Relaxed structures: I4/mmm In(101) on P3112 V6C5(0001)

7 cells of In(101) on 3 of V6C5(0001), with [3-1-3] along [1-100]; the film is strained by +0.5% and −0.2% in the plane and −0.1% along its normal. The learned potential PET-MAD placed the film on the substrate, for up to three pairs of terminations. DFT then relaxed up to 6 Å on each side of the interface, with the rest of the substrate held and the rest of the film rigid, and the same atoms of each slab alone.

The interface (C45In35V54), relaxed in r2SCAN+rVV10:
134
Lattice="0 8.7895 0 -7.6119 -4.3947 0 0 0 40.32" pbc="T T F"
C -5.934 -3.384 7.068
C -3.397 1.011 7.068
C -0.859 5.405 7.068
V -4.161 -0.352 8.165
V -6.909 0.992 8.167
V -1.834 0.992 8.167
V -6.699 4.042 8.165
V -1.624 4.042 8.165
V -4.371 5.387 8.167
V -6.712 -2.041 8.268
V -4.174 2.354 8.268
V -1.637 6.749 8.268
C -5.075 -1.944 9.276
C -2.537 -0.481 9.265
C -5.076 0.986 9.276
C -0.002 0.986 9.276
C -2.538 2.451 9.276
C -5.074 3.914 9.265
C 0 3.914 9.265
C -2.539 5.381 9.276
C -0.001 6.846 9.276
V -3.493 -1.945 10.427
V -5.867 -0.385 10.427
V -0.792 -0.385 10.427
V -6.03 2.45 10.427
V -0.956 2.45 10.427
V -3.33 4.01 10.427
V -3.321 0.875 10.513
V -5.859 5.27 10.513
V -0.784 5.27 10.513
C -4.222 -0.497 11.666
C -6.756 0.968 11.666
C -1.682 0.968 11.666
C -6.76 3.898 11.666
C -1.685 3.898 11.666
C -4.219 5.363 11.666
V -4.94 -1.951 12.872
V -5.144 0.863 12.884
V -0.07 0.863 12.884
V -7.477 2.443 12.872
V -2.402 2.443 12.872
V -2.607 5.258 12.884
V -2.598 -0.383 12.957
V -5.136 4.011 12.957
V -0.061 4.011 12.957
C -5.92 -3.418 14.05
C -3.362 -1.941 14.05
C -5.939 -0.499 14.05
C -0.864 -0.499 14.05
C -3.382 0.977 14.05
C -5.899 2.454 14.05
C -0.824 2.454 14.05
C -3.401 3.896 14.05
C -0.845 5.372 14.05
V -6.706 -2.058 15.143
V -4.168 2.336 15.143
V -1.631 6.731 15.143
V -4.362 -0.492 15.216
V -6.697 1.092 15.228
V -1.622 1.092 15.228
V -6.899 3.903 15.216
V -1.825 3.903 15.216
V -4.16 5.487 15.228
C -7.603 -3.414 16.439
C -5.08 -1.947 16.432
C -5.074 0.991 16.435
C -7.611 2.45 16.438
C -2.532 2.446 16.431
C -2.524 5.376 16.429
V -5.792 -0.48 17.621
V -3.246 3.904 17.617
V -0.7 8.301 17.647
V -5.984 -3.308 17.684
V -3.449 1.089 17.666
V -5.99 2.338 17.701
V -0.902 2.329 17.688
V -0.896 5.473 17.678
V -3.437 6.73 17.661
C -6.772 -1.948 18.825
C -4.214 -0.471 18.792
C -6.773 0.971 18.836
C -1.69 0.973 18.83
C -4.254 2.452 18.811
C -1.671 3.892 18.816
C -4.228 5.369 18.798
C -1.686 6.837 18.805
C -6.766 3.914 18.873
V -2.456 -0.5 19.823
V -4.978 3.935 19.848
V -5.105 -1.854 19.908
V -7.511 -0.497 19.869
V -2.617 2.514 19.929
V -2.599 5.258 19.918
V -5.126 0.883 19.956
V -0.085 0.885 20.019
V -0.08 6.918 20.007
C -5.847 -0.557 21.148
C -3.373 3.938 21.115
C -0.907 -0.495 21.172
In -3.537 0.605 22.248
In -1.462 3.18 22.338
In -2.406 6.625 22.287
In -5.718 -2.631 22.404
In -7.083 0.926 22.435
In -5.086 3.12 22.533
In -0.573 0.412 23.26
In -2.263 5.892 25.145
In -3.325 0.1 25.239
In -6.425 0.438 25.294
In -1.18 2.802 25.291
In -4.22 3.263 25.342
In -5.499 -2.601 25.367
In -7.362 3.391 25.595
In -7.195 -3.462 28.055
In -5.02 -0.951 28.055
In -2.845 1.56 28.055
In -6.107 2.188 28.055
In -0.67 4.071 28.055
In -3.932 4.699 28.055
In -1.758 7.21 28.055
In -6.845 -1.605 30.681
In -1.408 0.278 30.681
In -4.67 0.906 30.681
In -2.495 3.417 30.681
In -5.757 4.045 30.681
In -0.32 5.929 30.681
In -3.583 6.557 30.681
In -5.396 -2.878 33.384
In -3.221 -0.366 33.384
In -6.483 0.262 33.384
In -1.046 2.145 33.384
In -4.308 2.773 33.384
In -7.571 3.401 33.384
In -2.134 5.284 33.384

The strained slab of I4/mmm In(101) alone (In35), relaxed in r2SCAN+rVV10:
35
Lattice="0 8.7895 0 -7.6119 -4.3947 0 0 0 24" pbc="T T F"
In -3.304 -1.864 6.683
In -6.567 -1.236 6.683
In -1.13 0.648 6.682
In -4.392 1.274 6.684
In -2.218 3.787 6.684
In -5.48 4.414 6.684
In -0.041 6.297 6.684
In -5.169 -2.657 9.351
In -2.994 -0.147 9.352
In -6.257 0.481 9.352
In -0.819 2.364 9.352
In -4.081 2.993 9.352
In -7.344 3.621 9.352
In -1.907 5.503 9.352
In -6.983 -3.352 11.987
In -4.808 -0.841 11.987
In -2.634 1.67 11.987
In -5.896 2.298 11.987
In -0.459 4.182 11.987
In -3.721 4.809 11.987
In -1.546 7.321 11.987
In -6.633 -1.495 14.612
In -1.196 0.389 14.612
In -4.458 1.017 14.612
In -2.284 3.528 14.612
In -5.546 4.156 14.612
In -0.109 6.039 14.612
In -3.371 6.667 14.612
In -5.184 -2.767 17.315
In -3.009 -0.256 17.315
In -6.272 0.372 17.315
In -0.835 2.255 17.315
In -4.097 2.883 17.315
In -7.359 3.511 17.315
In -1.922 5.394 17.315
